Relaxed structures: Pm-3m KZnF3(100) on P4/nmm BaHfN2(001)

1 cell of KZnF3(100) on 1 of BaHfN2(001), with [001] along [100]; the film is strained by +2.2% and +2.2% in the plane and −1.3% along its normal. The learned potential PET-MAD placed the film on the substrate, for up to three pairs of terminations. DFT then relaxed up to 6 Å on each side of the interface, with the rest of the substrate held and the rest of the film rigid, and the same atoms of each slab alone.

The interface (6 Ba, 15 F, 6 Hf, 5 K, 12 N and 5 Zn atoms), relaxed in r2SCAN+rVV10:
49
Lattice="4.1228 0 0 0 4.1228 0 0 0 56" pbc="T T F"
Ba 0.004 2.057 6.835
N 2.055 4.116 7.184
Hf 2.061 4.12 9.147
N 2.062 2.059 9.87
N 0 4.122 9.868
Hf 0.001 2.061 10.579
N 0 2.061 12.558
Ba 2.061 0 12.776
Ba 0 2.061 15.307
N 2.061 0 15.525
Hf 2.061 0 17.505
N 0 0 18.219
N 2.061 2.061 18.219
Hf 0 2.061 18.934
N 0 2.061 20.914
Ba 2.061 0 21.131
Ba 0 2.061 23.663
N 2.061 0 23.881
Hf 2.063 0 25.855
N 0.002 0 26.561
N 2.064 2.062 26.561
Hf 0.003 2.062 27.282
N 0.004 2.062 29.237
Ba 2.066 0.001 29.594
Zn 0.006 2.062 31.211
F 0.006 0 31.476
F 2.067 2.062 31.476
F 0.007 2.062 33.274
K 2.071 0.001 33.417
F 0.01 0.001 35.284
Zn 0.009 2.062 35.255
F 2.071 2.062 35.284
K 2.072 0.001 37.245
F 0.01 2.062 37.245
F 0.01 0.001 39.236
Zn 0.01 2.062 39.236
F 2.072 2.062 39.236
K 2.072 0.001 41.227
F 0.01 2.062 41.227
F 0.01 0.001 43.217
Zn 0.01 2.062 43.217
F 2.072 2.062 43.217
F 0.01 2.062 45.204
K 2.069 4.119 45.157
F 0.008 0 47.151
Zn 0.006 2.061 47.206
F 2.067 2.06 47.151
K 2.069 4.122 48.963
F 0.006 2.062 49.165

The strained slab of Pm-3m KZnF3(100) alone (15 F, 5 K and 5 Zn atoms), relaxed in r2SCAN+rVV10:
25
Lattice="4.1228 0 0 0 4.1228 0 0 0 32" pbc="T T F"
F 0.016 0.003 7.045
F 2.078 2.065 7.045
Zn 0.016 2.065 7.116
K 2.079 0.004 9.002
F 0.018 2.064 9.07
F 0.018 0.002 11.043
F 2.08 2.063 11.042
Zn 0.019 2.063 11.056
K 2.083 0.002 13.033
F 0.021 2.063 13.033
F 0.021 0.002 15.024
Zn 0.021 2.063 15.024
F 2.083 2.063 15.024
K 2.083 0.002 17.015
F 0.021 2.063 17.015
F 0.021 0.002 19.005
Zn 0.021 2.063 19.005
F 2.083 2.063 19.005
K 2.08 4.12 20.946
F 0.021 2.062 20.992
F 0.018 0.001 22.939
F 2.078 2.061 22.939
Zn 0.017 2.062 22.994
K 2.08 4.122 24.751
F 0.017 2.062 24.954
